Relaxed crystal structures

SrFeGe2O6 (C2/c), relaxed in r2SCAN+U:
{"group": "C2/c", "cell": {"a": 10.294, "b": 9.365, "c": 5.499, "beta": 104.63}, "sites": [["Fe", "4e", 0, 0.9093, 0.25], ["Sr", "4e", 0, 0.307, 0.25], ["Ge", "8f", 0.2823, 0.0958, 0.2148], ["O", "8f", 0.1095, 0.0853, 0.1392], ["O", "8f", 0.3591, 0.2562, 0.3125], ["O", "8f", 0.3546, 0.0212, 0.9788]]}

Rb2FeO3 (Cmcm), relaxed in r2SCAN:
{"group": "Cmcm", "cell": {"a": 10.277, "b": 7.335, "c": 5.32}, "sites": [["Rb", "8g", 0.1591, 0.6512, 0.25], ["Fe", "4c", 0, 0.0666, 0.25], ["O", "8e", 0.1186, 0, 0], ["O", "4c", 0, 0.3165, 0.25]]}

Rb2FeO3 (Cmcm), relaxed in r2SCAN+U:
{"group": "Cmcm", "cell": {"a": 11.756, "b": 6.947, "c": 5.89}, "sites": [["Rb", "8g", 0.1498, 0.2885, 0.25], ["Fe", "4c", 0, 0.8352, 0.25], ["O", "4a", 0, 0, 0], ["O", "8g", 0.1182, 0.6867, 0.25]]}

Rb2FeO3 (Fmmm), relaxed in r2SCAN+U:
{"group": "Fmmm", "cell": {"a": 5.986, "b": 11.735, "c": 14.051}, "sites": [["Rb", "16m", 0, 0.147, 0.1384], ["Fe", "8i", 0, 0, 0.407], ["O", "8g", 0.2701, 0, 0], ["O", "16m", 0, 0.1181, 0.3343]]}
